Relaxed structures from a DFT study of the aqueous cleavage of the Si-Si bond of Si(SiH3)(NH2)(OH)-SiH3 (a cluster model of silicon with nitrogen) by water; 3 further explicit waters

They can include metastable forms and fragments. Learned potentials proposed many of the starting structures.

The reactants' complex (17 H, 1 N, 5 O and 3 Si atoms, singlet), relaxed in B3LYP-D4 in a continuum of water:
26
pbc="F F F"
N 0.971 1.776 0.073
Si 1.671 0.172 -0.04
O 1.394 -0.64 1.371
Si 0.659 -0.854 -1.909
Si 4.016 0.198 -0.256
O -1.141 -0.889 2.183
O -2.585 -2.293 0.272
O -3.318 0.18 -0.688
O -1.657 1.572 1.008
H -0.723 1.707 0.674
H 0.858 2.271 -0.815
H -3.375 -2.739 0.61
H 1.155 -0.232 -3.168
H -0.822 -0.725 -1.885
H 1.006 -2.3 -1.944
H 4.409 0.922 -1.496
H 4.578 -1.179 -0.332
H 4.647 0.891 0.901
H -1.43 0.014 1.92
H 0.449 -0.777 1.673
H -1.639 -1.48 1.57
H 1.428 2.415 0.728
H -2.916 -1.451 -0.13
H -2.979 0.28 -1.591
H -1.928 2.414 1.403
H -2.729 0.747 -0.133

The products' complex (17 H, 1 N, 5 O and 3 Si atoms, singlet), relaxed in B3LYP-D4 in a continuum of water:
26
pbc="F F F"
N -0.43 1.211 1.489
Si -0.48 -0.113 -0.072
O -0.386 -1.264 1.15
Si 1.491 0.823 -0.97
Si 3.894 1.408 2.284
O -1.948 0.607 -0.414
O -0.537 -1.368 -1.315
O -3.763 -0.577 -2.158
O -2.683 -3.021 -1.431
H 0.411 1.114 2.066
H -1.232 1.069 2.111
H -0.343 -2.172 0.818
H 1.304 1.126 -2.419
H 1.96 2.082 -0.321
H 2.619 -0.149 -0.884
H 4.642 1.101 3.529
H 4.762 1.152 1.109
H 2.689 0.545 2.208
H -2.956 -3.272 -0.536
H -2.506 0.188 -1.109
H -0.469 2.186 1.177
H -0.571 -1.04 -2.225
H -3.599 -0.463 -3.107
H -3.501 -1.509 -1.965
H -1.847 -2.496 -1.311
H 3.479 2.832 2.297

An intermediate (17 H, 1 N, 5 O and 3 Si atoms, singlet), relaxed in B3LYP-D4 in a continuum of water:
26
pbc="F F F"
N 2.086 -0.088 -0.903
Si 0.152 -0.992 -0.186
O -0.428 -0.005 -1.445
Si 1.149 -3.034 -0.811
Si 0.736 0.002 1.864
O -0.054 2.7 -1.1
O -1.391 -1.583 0.37
O -1.749 2.824 1.066
O -3.228 0.439 1.031
H 2.071 0.932 -0.814
H 2.929 -0.414 -0.42
H -1.123 2.829 0.301
H 0.174 -4.159 -0.825
H 1.778 -2.959 -2.16
H 2.229 -3.389 0.153
H 1.147 1.423 1.692
H -0.354 -0.041 2.875
H 1.91 -0.717 2.436
H -0.171 1.746 -1.324
H -0.376 3.185 -1.874
H -1.856 -2.212 -0.203
H -1.391 -0.067 -1.544
H -1.184 2.896 1.85
H -2.597 -0.283 0.817
H 2.222 -0.286 -1.898
H -2.68 1.255 1.05
